Relaxed point defects in LaPO4 (P21/c)

Each is one defect in a periodic cell, named by the atoms that it adds and removes. Nearby atoms may have rearranged, and its site needn't be the most stable one. Unless it was free, the lattice is the bulk crystal's, which may come from another functional.

O in place of one P atom (La12O49P11, charge -5), loosely relaxed in r2SCAN:
72
Lattice="-6.5107 7.0982 -0.0069 -1.5764 -7.0982 -6.6794 -4.9344 -7.0982 6.6724" pbc="T T T"
O -7.923 -1.233 -5.842
P -7.013 -2.394 -5.38
O -4.082 -7.027 -5.038
La -1.809 -5.817 -4.83
P -5.095 -5.943 -4.638
O -6.101 -2.027 -4.21
O -4.24 -4.759 -4.13
O -6.042 -6.362 -3.519
O -6.088 0.824 -3.474
O -8.402 -0.635 -3.185
O -10.128 -2.329 -2.779
O -8.432 -5.059 -2.504
O -3.903 -2.337 -2.486
O -2.016 -5.169 -2.355
P -9.396 -1.139 -2.131
P -3.017 -1.154 -2.012
La -6.26 -1.124 -1.914
O -3.924 -7.18 -1.726
O -6.578 -3.538 -1.719
O -6.588 3.436 -1.665
O -4.016 -0.052 -1.618
La -4.275 -4.673 -1.478
La -4.275 2.456 -1.469
La -10.802 -4.589 -1.434
La -6.112 -8.408 -1.303
P -7.518 -4.696 -1.34
P -7.575 2.347 -1.253
O -8.484 -1.49 -0.95
O -8.577 -8.615 -0.861
O -6.537 -5.803 -0.905
O -2.092 -1.528 -0.865
O -6.703 1.177 -0.741
O -10.836 -2.698 -0.337
O -8.462 -4.418 -0.171
O -2.011 -4.297 -0.13
O -4.514 4.306 0.148
O -4.477 -2.813 0.152
O -6.643 -7.937 0.778
O -4.374 -5.543 0.81
O -6.169 -1.115 0.766
O -6.562 -10.759 0.907
O -10.92 -5.55 0.868
O -4.428 1.521 0.864
La -9.226 -2.405 1.347
P -5.436 -2.372 1.302
La -2.22 -2.394 1.431
La -8.422 -9.434 1.475
O -6.479 -3.432 1.613
O -8.981 0.146 1.631
O -9.077 -7.024 1.743
O -6.419 3.569 1.68
La -6.747 -5.975 1.777
La -6.678 1.059 1.938
P -3.478 -5.859 2.012
P -10.047 -5.904 2.068
O -6.603 -10.673 2.38
O -4.486 -2.069 2.459
O -9.123 2.424 2.498
O -9.2 -4.717 2.562
O -10.812 -1.815 2.636
O -4.454 -6.189 3.141
O -7.043 -7.857 3.506
O -6.95 -0.757 3.496
O -6.961 -5.178 4.122
O -8.674 -2.443 4.181
La -11.18 -1.182 4.597
P -7.883 -1.194 4.621
O -5.081 -3.684 4.889
O -8.913 -0.097 4.961
P -6.066 -4.784 5.296
O -5.208 -5.945 5.837
O -7.102 -4.359 6.356
